Relaxed structures from a DFT study of Y on C's site in SiC (P63mc)

They can include metastable forms and reference structures, such as a clean host or a free molecule. Learned potentials proposed many of the starting structures, and made any amorphous part.

A periodic cell (C47Si48Y, charge +3, net moment 2 μB), relaxed in HSE06:
96
Lattice="0 0 10.0772 9.2335 5.3309 0 0 10.6619 0" pbc="T T T"
Si 1.548 2.691 0.02
Si 0.016 5.338 0.022
Si 3.067 5.343 0.014
Si 1.567 8.009 0.014
Si 4.629 8.008 0.022
Si 7.72 8.015 0.009
Si 6.162 10.648 0.013
Si 3.102 10.657 0.02
Si 4.606 13.32 0.01
Y 8.591 5.01 1.288
C 1.592 2.71 1.905
C 0.009 5.345 1.903
C 6.151 5.326 1.884
C 3.065 5.366 1.89
C 1.539 8.023 1.906
C 4.637 7.994 1.902
C 7.725 7.967 1.903
C 6.18 10.627 1.889
C 3.136 10.681 1.905
C 4.625 13.328 1.89
C 7.696 13.33 1.885
Si 4.546 4.445 2.519
Si 1.551 4.477 2.531
Si 0.016 7.114 2.55
Si 3.09 7.127 2.531
Si 4.649 9.765 2.531
Si 7.721 9.767 2.53
Si 3.101 12.45 2.534
Si 6.128 12.373 2.518
Si 0.099 1.871 2.636
Si 6.168 7.115 2.551
Si 1.653 9.802 2.621
Si 6.973 14.685 2.951
C 3.093 1.785 4.426
C 1.554 4.461 4.419
C 4.621 4.452 4.418
C 0.014 7.12 4.437
C 3.097 7.117 4.419
C 6.173 7.113 4.437
C 4.64 9.776 4.418
C 7.712 9.783 4.417
C 6.168 12.437 4.418
C 0.027 1.811 4.507
C 1.579 9.779 4.499
C 7.687 4.439 4.561
Si 0.017 5.333 5.048
Si 3.08 5.349 5.049
Si 1.57 7.988 5.049
Si 4.627 8.009 5.048
Si 0.037 10.682 5.034
Si 6.173 10.654 5.048
Si 4.627 13.332 5.048
Si 1.579 2.705 5.054
Si 6.115 5.368 5.104
Si 7.703 8.028 5.05
Si 3.129 10.674 5.05
Si 7.708 13.273 5.105
C 1.575 2.719 6.927
C 4.631 2.673 6.935
C 0.014 5.332 6.938
C 3.086 5.344 6.936
C 1.574 7.978 6.928
C 4.625 8.008 6.938
C 7.696 8.037 6.928
C 3.141 10.665 6.925
C 6.172 10.663 6.936
C 0.019 0.011 7.048
C 6.121 5.337 6.957
C 7.684 13.294 6.958
Si 1.715 0.99 7.489
Si 7.583 6.303 7.494
Si 0.017 8.746 7.499
Si 0.018 3.569 7.573
Si 3.112 3.586 7.578
Si 6.151 3.55 7.565
Si 1.552 6.207 7.576
Si 4.589 6.247 7.577
Si 3.099 8.892 7.573
Si 6.152 8.902 7.576
Si 7.705 11.513 7.579
Si 4.662 11.562 7.577
Si 0.071 10.702 8.967
C 1.593 0.921 9.416
C 7.689 6.222 9.398
C 0.001 8.884 9.409
C 0.016 3.56 9.465
C 3.088 3.568 9.467
C 6.15 3.55 9.453
C 1.539 6.238 9.467
C 4.603 6.239 9.465
C 3.09 8.895 9.466
C 6.172 8.876 9.467
C 4.633 11.55 9.467
C 7.705 11.533 9.467
Si 6.094 5.318 10.034
Si 7.658 13.288 10.039

A periodic cell (C47Si48Y, charge +5), relaxed in DD-RSH-CAM:
96
Lattice="0 0 10.0772 9.2335 5.3309 0 0 10.6619 0" pbc="T T T"
Si 1.548 2.691 0.01
Si 0.014 5.336 0.014
Si 1.557 8.025 -0.001
Si 4.628 8.006 0.013
Si 3.105 10.658 0.009
Y 8.531 4.927 1.295
C 1.607 2.706 1.902
C 4.644 2.681 1.893
C 6.14 5.294 1.902
C 0.004 5.352 1.899
C 3.027 5.402 1.876
C 7.766 7.873 1.899
C 4.637 7.99 1.899
C 1.468 8.12 1.9
C 6.19 10.58 1.875
C 3.146 10.702 1.902
C 7.654 13.332 1.902
Si 3.12 1.802 2.548
Si 1.54 4.486 2.533
Si 4.489 4.471 2.491
Si 3.074 7.169 2.535
Si 7.746 9.737 2.535
Si 4.654 9.753 2.533
Si 6.116 12.314 2.491
Si 6.162 7.092 2.564
Si 9.223 12.453 2.564
Si 0.158 1.871 2.669
Si 1.7 9.863 2.67
Si 6.861 3.961 3.011
C 3.103 1.792 4.432
C 4.667 4.444 4.388
C 1.569 4.463 4.415
C 0.023 7.119 4.442
C 3.1 7.131 4.414
C 6.177 7.122 4.441
C 4.649 9.789 4.415
C 7.726 9.78 4.414
C 6.182 12.481 4.388
C 0.039 1.806 4.513
C 7.693 4.441 4.532
C 1.583 9.793 4.513
Si 3.091 5.361 5.039
Si 6.189 10.658 5.038
Si 0.04 0.023 5.055
Si 1.594 2.711 5.067
Si 4.629 2.672 5.054
Si 0.03 5.331 5.055
Si 6.129 5.393 5.113
Si 1.573 7.99 5.059
Si 4.632 8.021 5.055
Si 7.706 8.028 5.059
Si 3.145 10.687 5.067
Si 7.735 13.273 5.113
C 1.577 2.721 6.932
C 4.633 2.674 6.931
C 0.02 5.332 6.938
C 3.096 5.345 6.924
C 1.574 7.985 6.934
C 4.628 8.013 6.937
C 7.703 8.031 6.933
C 3.145 10.667 6.931
C 6.177 10.67 6.924
C 6.123 5.335 6.956
C 7.682 13.297 6.956
C 0.018 0.01 7.051
Si 1.719 0.992 7.491
Si 7.581 6.299 7.501
Si 0.013 8.745 7.502
Si 6.149 3.55 7.558
Si 0.022 3.57 7.575
Si 3.115 3.588 7.574
Si 1.555 6.211 7.569
Si 4.591 6.252 7.57
Si 3.103 8.895 7.575
Si 6.157 8.902 7.569
Si 7.71 11.511 7.57
Si 4.666 11.564 7.574
Si 0.073 0.042 8.97
C 1.59 0.918 9.423
C 6.142 3.546 9.446
C 7.688 6.199 9.424
C 9.212 14.22 9.425
C 0.016 3.556 9.468
C 3.086 3.571 9.467
C 1.531 6.249 9.465
C 4.596 6.238 9.46
C 3.087 8.898 9.468
C 6.178 8.863 9.465
C 4.636 11.548 9.467
C 7.701 11.523 9.46
Si 6.072 5.305 10.022
Si 7.63 13.267 10.023
Si 4.603 2.658 10.074
Si 3.054 5.352 10.071
Si 7.728 7.998 10.076
Si 6.162 10.63 10.071

A periodic cell (C47Si48Y, charge +4, net moment 1 μB), relaxed in DD-RSH-CAM:
96
Lattice="0 0 10.0772 9.2335 5.3309 0 0 10.6619 0" pbc="T T T"
Si 1.549 2.692 0.012
Si 4.604 2.658 0.008
Si 0.015 5.337 0.019
Si 3.061 5.349 0.009
Si 4.63 8.007 0.018
Si 6.163 10.637 0.008
Si 3.105 10.658 0.012
Y 8.567 15.607 1.244
C 1.602 2.707 1.904
C 4.631 2.674 1.888
C 6.151 5.318 1.881
C 0.011 5.351 1.902
C 3.046 5.39 1.887
C 7.768 7.887 1.899
C 4.639 7.996 1.901
C 1.482 8.116 1.9
C 6.189 10.604 1.887
C 3.144 10.698 1.904
C 7.68 13.329 1.881
Si 3.12 1.803 2.542
Si 1.549 4.487 2.536
Si 4.537 4.458 2.514
Si 3.081 7.158 2.536
Si 7.741 9.749 2.536
Si 4.66 9.76 2.536
Si 6.128 12.362 2.515
Si 6.168 7.097 2.555
Si 9.23 12.455 2.556
Si 0.153 1.874 2.67
Si 1.702 9.855 2.672
Si 6.968 4.023 2.959
C 3.098 1.789 4.429
C 1.553 4.461 4.419
C 4.62 4.455 4.413
C 0.011 7.121 4.438
C 3.09 7.126 4.416
C 6.172 7.111 4.437
C 4.64 9.776 4.419
C 7.716 9.775 4.416
C 6.168 12.435 4.413
C 0.034 1.803 4.512
C 1.579 9.79 4.513
C 7.685 4.437 4.567
Si 4.631 2.673 5.049
Si 3.079 5.353 5.048
Si 6.176 10.651 5.048
Si 0.031 0.018 5.056
Si 1.59 2.708 5.064
Si 0.017 5.331 5.051
Si 6.111 5.368 5.107
Si 1.564 7.986 5.054
Si 4.626 8.01 5.051
Si 7.699 8.023 5.054
Si 3.14 10.684 5.064
Si 7.704 13.269 5.107
C 1.575 2.721 6.93
C 4.629 2.672 6.934
C 0.015 5.331 6.938
C 3.084 5.347 6.935
C 1.572 7.981 6.929
C 4.625 8.009 6.938
C 7.698 8.032 6.929
C 3.144 10.665 6.93
C 6.173 10.659 6.935
C 0.017 0.01 7.043
C 6.115 5.335 6.956
C 7.678 13.29 6.956
Si 1.719 0.992 7.489
Si 7.576 6.298 7.492
Si 0.009 8.742 7.492
Si 6.148 3.549 7.56
Si 0.018 3.569 7.573
Si 3.113 3.589 7.578
Si 1.55 6.209 7.576
Si 4.586 6.249 7.574
Si 3.1 8.892 7.573
Si 6.153 8.899 7.575
Si 7.705 11.509 7.575
Si 4.665 11.563 7.578
Si 0.072 0.041 8.954
C 1.591 0.918 9.42
C 6.146 3.548 9.448
C 7.689 6.21 9.398
C 9.223 14.215 9.398
C 0.017 3.558 9.466
C 3.087 3.571 9.469
C 1.534 6.248 9.471
C 4.598 6.24 9.464
C 3.09 8.897 9.466
C 6.178 8.866 9.47
C 4.636 11.549 9.469
C 7.703 11.523 9.464
Si 6.082 5.313 10.024
Si 7.642 13.272 10.024
Si 1.558 8.024 10.075
Si 7.728 8 10.075

A periodic cell (C47Si48Y, charge +3), relaxed in DD-RSH-CAM:
96
Lattice="0 0 10.0772 9.2335 5.3309 0 0 10.6619 0" pbc="T T T"
Si 1.539 2.684 0.018
Si 4.605 2.659 0.017
Si 0.009 5.338 0.024
Si 3.065 5.343 0.022
Si 4.628 8.001 0.023
Si 6.159 10.645 0.022
Si 3.093 10.653 0.018
Y 8.724 15.698 1.083
C 1.597 2.705 1.911
C 4.638 2.678 1.897
C 6.167 5.316 1.9
C 0.019 5.35 1.905
C 3.069 5.377 1.898
C 7.769 7.892 1.895
C 4.643 8.004 1.904
C 1.486 8.115 1.896
C 6.188 10.629 1.898
C 3.138 10.694 1.911
C 7.687 13.343 1.9
Si 3.123 1.804 2.541
Si 1.558 4.483 2.539
Si 4.596 4.454 2.523
Si 3.086 7.154 2.531
Si 4.66 9.77 2.539
Si 7.739 9.755 2.531
Si 6.154 12.414 2.523
Si 6.173 7.091 2.551
Si 9.227 12.461 2.551
Si 0.149 1.839 2.675
Si 1.667 9.87 2.679
Si 7.407 14.936 2.901
C 3.087 1.782 4.432
C 4.603 4.445 4.417
C 1.542 4.455 4.425
C 3.083 7.118 4.414
C 6.164 7.098 4.439
C 4.629 9.769 4.425
C 7.706 9.772 4.414
C 6.15 12.426 4.417
C 9.229 12.451 4.439
C 0.021 1.79 4.517
C 1.561 9.785 4.519
C 7.638 4.41 4.674
Si 4.623 2.669 5.049
Si 3.074 5.342 5.046
Si 1.556 7.979 5.048
Si 7.688 8.019 5.047
Si 6.163 10.652 5.046
Si 0.003 0.002 5.074
Si 1.576 2.699 5.063
Si 0.006 5.331 5.051
Si 6.085 5.341 5.108
Si 4.62 8.001 5.051
Si 3.126 10.677 5.064
Si 7.668 13.26 5.108
C 1.567 2.715 6.932
C 4.621 2.668 6.938
C 0.005 5.328 6.941
C 3.078 5.34 6.939
C 1.572 7.969 6.918
C 4.617 8.002 6.941
C 7.688 8.038 6.918
C 3.135 10.661 6.933
C 6.165 10.657 6.939
C 0.009 0.005 7.03
C 6.092 5.332 6.957
C 7.663 13.271 6.958
Si 1.714 0.99 7.494
Si 7.546 6.306 7.475
Si 0.002 8.712 7.475
Si 6.143 3.546 7.568
Si 0.009 3.565 7.572
Si 3.107 3.584 7.582
Si 1.546 6.201 7.576
Si 4.58 6.242 7.59
Si 3.092 8.887 7.572
Si 6.143 8.899 7.576
Si 7.696 11.507 7.59
Si 4.657 11.56 7.582
Si 0.046 0.027 8.894
C 7.663 6.233 9.345
C 9.229 14.181 9.344
C 1.567 0.904 9.424
C 6.14 3.545 9.451
C 0.011 3.56 9.465
C 3.08 3.563 9.474
C 1.536 6.236 9.473
C 4.6 6.231 9.478
C 3.089 8.892 9.465
C 6.169 8.874 9.472
C 4.625 11.547 9.474
C 7.697 11.529 9.479
Si 6.102 5.31 10.048
Si 7.65 13.291 10.048
Si 1.554 8.015 10.066
Si 7.719 8 10.066

A periodic cell (C47Si48Y, charge +2, net moment 1 μB), relaxed in DD-RSH-CAM:
96
Lattice="0 0 10.0772 9.2335 5.3309 0 0 10.6619 0" pbc="T T T"
Si 1.541 2.684 0.024
Si 4.608 2.66 0.02
Si 0.013 5.337 0.027
Si 3.073 5.338 0.027
Si 1.562 8.001 0.003
Si 4.628 8.005 0.027
Si 7.71 8.015 0.002
Si 3.094 10.654 0.024
Si 6.159 10.654 0.027
Y 8.736 5.05 1.108
C 1.587 2.708 1.91
C 4.634 2.674 1.9
C 0.015 5.344 1.907
C 6.172 5.322 1.908
C 3.085 5.357 1.901
C 1.534 8.025 1.901
C 4.636 8.002 1.906
C 7.718 7.975 1.9
C 3.137 10.681 1.91
C 6.181 10.653 1.901
C 7.695 13.345 1.908
Si 3.105 1.792 2.535
Si 4.602 4.447 2.523
Si 1.559 4.472 2.533
Si 0.009 7.119 2.548
Si 3.089 7.127 2.526
Si 6.17 7.109 2.547
Si 4.652 9.775 2.533
Si 7.717 9.772 2.526
Si 6.153 12.422 2.523
Si 0.085 1.835 2.63
Si 1.629 9.816 2.629
Si 7.407 14.937 2.918
C 3.083 1.78 4.429
C 4.603 4.442 4.42
C 1.541 4.456 4.423
C 3.087 7.11 4.415
C 6.163 7.099 4.439
C 4.63 9.768 4.423
C 7.701 9.78 4.415
C 6.149 12.427 4.42
C 9.23 12.45 4.44
C 0.013 1.798 4.505
C 1.563 9.774 4.505
C 7.635 4.408 4.689
Si 0.008 0.005 5.047
Si 4.618 2.666 5.048
Si 0.004 5.331 5.048
Si 3.074 5.34 5.047
Si 1.56 7.981 5.043
Si 4.619 7.999 5.048
Si 7.692 8.022 5.043
Si 3.115 10.668 5.05
Si 6.161 10.654 5.047
Si 1.564 2.695 5.05
Si 6.085 5.343 5.111
Si 7.67 13.259 5.112
C 1.567 2.715 6.926
C 4.623 2.669 6.938
C 0.005 5.328 6.94
C 3.081 5.339 6.94
C 1.574 7.967 6.917
C 4.617 8.002 6.941
C 7.686 8.041 6.916
C 3.135 10.66 6.925
C 6.164 10.66 6.94
C 0.014 0.008 7.033
C 6.097 5.336 6.962
C 7.67 13.274 6.963
Si 1.712 0.988 7.491
Si 7.558 6.309 7.48
Si 0.01 8.722 7.481
Si 6.147 3.548 7.573
Si 0.009 3.564 7.572
Si 3.106 3.581 7.582
Si 1.547 6.2 7.577
Si 4.583 6.242 7.594
Si 3.091 8.887 7.572
Si 6.143 8.902 7.577
Si 7.698 11.509 7.594
Si 4.655 11.56 7.582
Si 0.053 0.031 8.916
C 7.665 6.246 9.347
C 0.008 8.848 9.349
C 1.583 0.914 9.413
C 6.147 3.549 9.457
C 0.011 3.56 9.465
C 3.083 3.563 9.473
C 1.543 6.227 9.469
C 4.606 6.232 9.481
C 3.088 8.891 9.466
C 6.165 8.885 9.469
C 7.701 11.535 9.482
C 4.627 11.55 9.473
Si 6.117 5.317 10.058
Si 7.664 13.302 10.059

A periodic cell (C47Si48Y, charge +1), relaxed in DD-RSH-CAM:
96
Lattice="0 0 10.0772 9.2335 5.3309 0 0 10.6619 0" pbc="T T T"
Si 1.527 2.692 0.022
Si 4.603 2.68 0.019
Si 3.073 5.335 0.023
Si 6.133 5.333 0.021
Si 4.625 8.006 0.013
Si 7.7 8.013 0.024
Si 6.15 10.669 0.021
Si 9.221 10.671 0.02
Y 0.345 10.23 1.14
C 1.57 2.746 1.901
C 4.61 2.688 1.896
C 3.059 5.361 1.894
C 6.067 5.369 1.902
C 1.555 8.014 1.898
C 4.612 8.033 1.892
C 7.669 8.045 1.898
C 3.062 10.681 1.901
C 6.15 10.694 1.895
C 9.221 10.696 1.898
C 7.699 13.369 1.883
Si 0.011 1.803 2.533
Si 3.062 1.813 2.53
Si 1.534 4.485 2.521
Si 4.572 4.463 2.526
Si 3.094 7.117 2.512
Si 6.146 7.138 2.52
Si 4.629 9.799 2.515
Si 7.684 9.803 2.523
Si 6.151 12.47 2.51
Si 9.225 12.466 2.533
Si 7.564 4.496 2.653
Si 1.808 9.655 2.893
C 3.074 1.781 4.428
C 4.6 4.448 4.418
C 1.534 4.467 4.414
C 0.004 7.132 4.429
C 3.091 7.106 4.411
C 6.154 7.119 4.418
C 4.628 9.787 4.415
C 7.696 9.796 4.415
C 6.147 12.448 4.402
C 0.001 1.801 4.467
C 7.654 4.445 4.528
C 1.601 9.749 4.672
Si 1.538 2.698 5.025
Si 4.617 2.678 5.037
Si 3.074 5.335 5.042
Si 6.113 5.346 5.05
Si 9.227 5.348 5.019
Si 4.621 8.008 5.037
Si 7.69 8.025 5.021
Si 6.163 10.677 5.035
Si 9.231 10.673 5.039
Si 7.668 13.319 5.037
Si 1.571 7.943 5.092
Si 3.144 10.689 5.104
C 1.548 2.717 6.909
C 4.617 2.678 6.932
C 3.071 5.341 6.934
C 6.098 5.342 6.923
C 1.569 7.95 6.941
C 4.611 8.011 6.928
C 7.674 8.047 6.909
C 6.149 10.678 6.931
C 9.228 10.669 6.934
C 7.657 13.301 6.906
C 9.22 5.348 7.029
C 3.13 10.68 6.958
Si 1.667 0.987 7.489
Si 7.533 6.32 7.486
Si 9.227 14.062 7.452
Si 3.092 3.58 7.568
Si 6.142 3.565 7.561
Si 1.538 6.191 7.583
Si 4.581 6.241 7.576
Si 3.088 8.89 7.563
Si 6.137 8.917 7.568
Si 9.228 8.901 7.564
Si 7.685 11.537 7.567
Si 4.646 11.579 7.59
Si 9.183 5.355 8.928
C 9.225 14.15 9.298
C 1.549 0.92 9.375
C 7.647 6.245 9.402
C 3.088 8.887 9.447
C 3.075 3.564 9.457
C 6.146 3.567 9.453
C 1.534 6.207 9.468
C 4.605 6.232 9.465
C 6.156 8.898 9.458
C 9.227 8.895 9.458
C 4.613 11.566 9.478
C 7.685 11.554 9.457
Si 1.573 7.973 10.047
Si 3.08 10.655 10.07
Si 7.667 13.327 10.059

A periodic cell (C47Si48Y, net moment 1 μB), relaxed in DD-RSH-CAM:
96
Lattice="0 0 10.0772 9.2335 5.3309 0 0 10.6619 0" pbc="T T T"
C 6.083 5.364 1.827
C 3.132 10.69 1.832
C 1.542 2.687 1.877
C 3.055 5.314 1.875
C 1.572 7.908 1.883
C 4.663 7.971 1.858
C 7.689 8.018 1.874
C 9.23 10.634 1.877
C 6.17 10.657 1.873
C 4.566 13.291 1.853
C 7.675 13.252 1.88
Y 0.014 9.767 2.106
Si 3.039 1.77 2.498
Si 1.533 4.435 2.509
Si 4.557 4.413 2.496
Si 0.002 7.019 2.549
Si 3.138 7.057 2.527
Si 6.189 7.103 2.496
Si 9.228 7.109 2.537
Si 4.685 9.754 2.496
Si 7.691 9.766 2.509
Si 6.096 12.416 2.529
Si 6.875 4.029 2.806
Si 2.37 9.344 2.815
C 3.064 1.79 4.4
C 7.683 4.439 4.414
C 1.537 4.468 4.401
C 4.594 4.459 4.405
C 0 7.111 4.431
C 3.087 7.106 4.426
C 6.17 7.119 4.397
C 1.554 9.769 4.414
C 4.638 9.788 4.405
C 7.691 9.798 4.401
C 6.147 12.435 4.429
C 0 1.863 4.462
Si 0.001 0.072 4.983
Si 1.535 2.706 5.036
Si 4.606 2.678 5.03
Si -0.001 5.327 5.043
Si 4.631 8.006 5.029
Si 7.7 8.036 5.035
Si 3.064 5.337 5.053
Si 6.127 5.362 5.051
Si 1.54 7.979 5.077
Si 3.109 10.696 5.053
Si 6.168 10.669 5.053
Si 7.693 13.312 5.076
C 0 0.015 6.882
C 1.548 2.7 6.91
C 4.613 2.68 6.918
C -0.001 5.342 6.928
C 3.069 5.345 6.933
C 6.139 5.34 6.913
C 1.54 8.005 6.945
C 4.622 8.011 6.917
C 7.686 8.031 6.909
C 3.093 10.671 6.913
C 6.162 10.675 6.933
C 7.696 13.337 6.946
Si 1.559 0.925 7.497
Si 0.001 3.565 7.55
Si 7.677 6.255 7.496
Si 3.078 3.571 7.559
Si 6.149 3.565 7.552
Si 1.535 6.225 7.566
Si 4.606 6.236 7.551
Si 0.002 8.91 7.558
Si 3.087 8.896 7.551
Si 6.158 8.902 7.558
Si 4.628 11.567 7.551
Si 7.699 11.557 7.566
C 1.595 0.951 9.356
C 0.001 3.565 9.444
C 3.083 3.582 9.443
C 6.151 3.566 9.445
C 4.608 6.234 9.433
C 7.641 6.282 9.355
C 3.086 8.896 9.444
C 6.154 8.913 9.443
C 4.626 11.563 9.433
C 1.535 6.226 9.452
C 0.005 8.92 9.465
C 7.7 11.559 9.451
Si -0.001 0.168 9.895
Si 6.152 5.352 10.04
Si 3.079 10.681 10.039
Si 1.55 2.689 10.07
Si 4.599 2.669 10.063
Si 3.079 5.343 10.072
Si 1.555 7.998 10.055
Si 4.634 8.002 10.063
Si 7.684 8.02 10.069
Si 6.154 10.676 10.071
Si 9.232 10.666 10.071
Si 7.684 13.332 10.055

A periodic cell (C47Si48Y, charge -1), relaxed in DD-RSH-CAM:
96
Lattice="0 0 10.0772 9.2335 5.3309 0 0 10.6619 0" pbc="T T T"
Si 3.081 5.346 0.009
Si 6.15 10.676 0.007
C 6.112 5.36 1.819
C 4.694 7.958 1.84
C 3.105 10.699 1.821
C 4.549 13.285 1.844
C 1.533 2.692 1.879
C 3.061 5.327 1.885
C 1.553 7.909 1.872
C 7.697 8.017 1.875
C 9.229 10.634 1.877
C 6.157 10.657 1.88
C 7.688 13.248 1.872
Y 0.013 9.747 2.074
Si 3.031 1.767 2.487
Si 1.541 4.443 2.506
Si 4.574 4.401 2.502
Si 0.001 7.023 2.539
Si 3.146 7.102 2.536
Si 6.199 7.094 2.484
Si 9.231 7.095 2.53
Si 4.647 9.729 2.506
Si 7.68 9.769 2.504
Si 6.088 12.435 2.536
Si 6.857 4.001 2.825
Si 2.389 9.324 2.834
C 3.063 1.787 4.395
C 7.689 4.442 4.424
C 1.535 4.468 4.401
C 4.586 4.457 4.413
C 0 7.114 4.428
C 3.085 7.096 4.439
C 6.169 7.115 4.394
C 1.543 9.774 4.423
C 4.648 9.79 4.416
C 7.693 9.798 4.4
C 6.147 12.429 4.437
C 0 1.862 4.458
Si -0.001 0.07 4.988
Si 1.536 2.706 5.029
Si 4.607 2.677 5.027
Si -0.001 5.329 5.037
Si 6.127 5.354 5.048
Si 4.628 8.008 5.026
Si 7.698 8.035 5.028
Si 3.109 10.688 5.048
Si 3.065 5.334 5.055
Si 1.544 7.982 5.077
Si 6.168 10.668 5.055
Si 7.689 13.316 5.077
C 0.001 0.018 6.888
C 1.55 2.704 6.904
C 4.613 2.68 6.918
C 0 5.343 6.926
C 3.069 5.344 6.936
C 6.138 5.341 6.913
C 1.538 8.006 6.949
C 4.623 8.012 6.918
C 7.686 8.034 6.903
C 3.095 10.672 6.912
C 6.167 10.677 6.936
C 7.699 13.338 6.95
Si 1.562 0.929 7.492
Si 0.001 3.565 7.547
Si 7.674 6.259 7.492
Si 3.079 3.574 7.561
Si 6.15 3.566 7.554
Si 1.536 6.225 7.569
Si 4.606 6.237 7.553
Si 0.003 8.913 7.567
Si 3.087 8.898 7.554
Si 6.158 8.905 7.559
Si 4.631 11.567 7.552
Si 7.7 11.557 7.57
C 1.598 0.959 9.345
C 7.637 6.288 9.346
C 0.002 3.566 9.441
C 3.08 3.584 9.443
C 6.151 3.563 9.446
C 4.609 6.232 9.431
C 3.087 8.896 9.446
C 6.157 8.914 9.439
C 4.626 11.562 9.43
C 1.534 6.228 9.452
C 0.004 8.927 9.467
C 7.701 11.559 9.453
Si 0 0.183 9.879
Si 6.156 5.351 10.041
Si 3.076 10.686 10.042
Si 1.55 2.692 10.073
Si 4.593 2.666 10.067
Si 1.554 7.998 10.062
Si 4.642 7.999 10.065
Si 7.684 8.023 10.071
Si 9.232 10.668 10.074
Si 7.685 13.331 10.061

A periodic cell (C47Si48Y, charge +3, net moment 2 μB), relaxed in DD-RSH-CAM:
96
Lattice="0 0 10.0772 9.2335 5.3309 0 0 10.6619 0" pbc="T T T"
Si 1.547 2.691 0.019
Si 0.016 5.338 0.022
Si 3.067 5.343 0.014
Si 1.567 8.009 0.014
Si 4.63 8.008 0.022
Si 7.72 8.016 0.008
Si 6.162 10.648 0.013
Si 3.102 10.656 0.02
Si 4.606 13.32 0.01
Y 8.589 5.01 1.286
C 1.592 2.71 1.904
C 0.009 5.345 1.903
C 6.151 5.327 1.884
C 3.065 5.366 1.89
C 1.539 8.021 1.905
C 4.636 7.995 1.902
C 7.724 7.967 1.902
C 6.18 10.627 1.889
C 3.137 10.681 1.904
C 4.625 13.328 1.89
C 7.696 13.329 1.885
Si 4.546 4.445 2.519
Si 1.551 4.477 2.531
Si 3.09 7.127 2.532
Si 4.649 9.765 2.531
Si 7.721 9.767 2.53
Si 3.101 12.449 2.535
Si 6.128 12.373 2.518
Si 0.098 1.873 2.636
Si 0.016 7.114 2.55
Si 6.168 7.115 2.551
Si 1.653 9.8 2.621
Si 6.973 14.685 2.95
C 3.093 1.785 4.426
C 1.554 4.461 4.419
C 4.621 4.452 4.419
C 0.014 7.119 4.437
C 3.097 7.117 4.419
C 6.173 7.113 4.437
C 4.64 9.776 4.418
C 7.712 9.783 4.417
C 6.168 12.437 4.418
C 0.027 1.812 4.507
C 1.579 9.778 4.499
C 7.687 4.439 4.562
Si 0.017 5.332 5.048
Si 3.08 5.349 5.049
Si 1.57 7.988 5.049
Si 4.627 8.009 5.048
Si 0.038 10.682 5.032
Si 6.173 10.654 5.048
Si 4.627 13.332 5.048
Si 1.579 2.705 5.054
Si 6.115 5.369 5.104
Si 7.703 8.028 5.05
Si 3.129 10.674 5.051
Si 7.709 13.272 5.105
C 1.575 2.72 6.927
C 4.631 2.673 6.935
C 0.014 5.332 6.938
C 3.086 5.344 6.936
C 1.574 7.977 6.928
C 4.625 8.009 6.938
C 7.696 8.037 6.927
C 3.142 10.665 6.925
C 6.172 10.663 6.936
C 0.019 0.011 7.047
C 6.12 5.337 6.956
C 7.684 13.294 6.958
Si 1.715 0.99 7.489
Si 7.583 6.303 7.494
Si 0.017 8.746 7.5
Si 0.018 3.568 7.573
Si 3.113 3.586 7.579
Si 6.151 3.551 7.565
Si 1.552 6.207 7.577
Si 4.59 6.247 7.577
Si 3.099 8.892 7.574
Si 6.152 8.902 7.576
Si 7.706 11.513 7.579
Si 4.662 11.562 7.577
Si 0.071 10.702 8.968
C 1.594 0.921 9.418
C 7.689 6.223 9.399
C 0.002 8.884 9.409
C 0.016 3.56 9.465
C 3.088 3.568 9.468
C 6.149 3.55 9.453
C 1.54 6.238 9.468
C 4.603 6.239 9.465
C 3.09 8.895 9.466
C 6.172 8.876 9.467
C 4.633 11.55 9.467
C 7.705 11.533 9.467
Si 6.094 5.318 10.033
Si 7.658 13.289 10.039

A periodic cell (C47Si48Y, charge +2, atomic moments summing to 0.7 μB), relaxed in r2SCAN:
96
Lattice="0 0 10.0772 9.2335 5.3309 0 0 10.6619 0" pbc="T T T"
Si 1.524 2.682 0.004
Si 4.606 2.675 0.027
Si 3.074 5.326 0.028
Si 6.138 5.323 0.023
Si 4.625 7.992 0.021
Si 7.694 8.016 0.022
Si 6.159 10.667 0.028
Si 9.221 10.668 0.027
Si 7.671 13.332 0.002
Y 0.494 10.37 1.117
C 1.512 2.64 1.903
C 4.597 2.673 1.906
C 3.044 5.327 1.901
C 6.091 5.352 1.908
C 1.536 8.014 1.906
C 4.596 8.008 1.901
C 7.644 8.039 1.907
C 3.064 10.655 1.908
C 6.147 10.689 1.904
C 9.219 10.675 1.907
C 7.702 13.365 1.9
Si 3.063 1.781 2.548
Si 1.515 4.44 2.526
Si 4.574 4.446 2.534
Si 3.077 7.092 2.523
Si 6.122 7.125 2.534
Si 4.63 9.78 2.523
Si 7.672 9.806 2.535
Si 9.22 12.449 2.547
Si 6.144 12.461 2.526
Si 7.599 4.494 2.626
Si 9.142 7.164 2.626
Si 1.835 9.605 2.918
C 1.531 4.449 4.415
C 4.602 4.438 4.423
C 0.002 7.119 4.439
C 3.083 7.095 4.42
C 6.15 7.111 4.427
C 4.631 9.774 4.42
C 7.691 9.787 4.424
C 3.07 12.431 4.439
C 6.146 12.442 4.415
C 7.67 4.443 4.5
C 9.222 7.125 4.501
C 1.598 9.74 4.686
Si 1.543 2.691 5.043
Si 4.615 2.669 5.049
Si 3.072 5.323 5.048
Si 9.225 5.334 5.049
Si 4.616 7.997 5.048
Si 7.671 8.024 5.05
Si 6.16 10.671 5.048
Si 9.23 10.663 5.049
Si 7.673 13.312 5.043
Si 6.118 5.338 5.05
Si 1.564 7.928 5.112
Si 3.151 10.676 5.112
C 1.547 2.711 6.916
C 4.616 2.671 6.94
C 3.069 5.329 6.94
C 6.1 5.33 6.925
C 4.611 8 6.937
C 7.669 8.044 6.925
C 6.152 10.671 6.94
C 9.228 10.66 6.941
C 7.66 13.298 6.916
C 9.22 5.338 7.031
C 1.565 7.944 6.961
C 3.137 10.667 6.962
Si 1.678 0.979 7.483
Si 7.525 6.317 7.493
Si 9.225 14.052 7.481
Si 3.092 3.571 7.578
Si 6.143 3.555 7.572
Si 1.538 6.18 7.593
Si 4.581 6.229 7.582
Si 3.09 8.879 7.574
Si 6.13 8.912 7.581
Si 9.227 8.896 7.572
Si 7.687 11.531 7.578
Si 4.652 11.573 7.595
Si 9.183 5.361 8.916
C 1.574 0.916 9.349
C 9.228 14.173 9.347
C 7.654 6.244 9.413
C 3.072 3.554 9.47
C 6.148 3.56 9.464
C 1.535 6.205 9.481
C 4.609 6.22 9.473
C 3.091 8.879 9.458
C 6.154 8.894 9.472
C 9.226 8.891 9.466
C 4.629 11.564 9.483
C 7.691 11.556 9.47
Si 1.572 7.97 10.059
Si 3.117 10.647 10.061
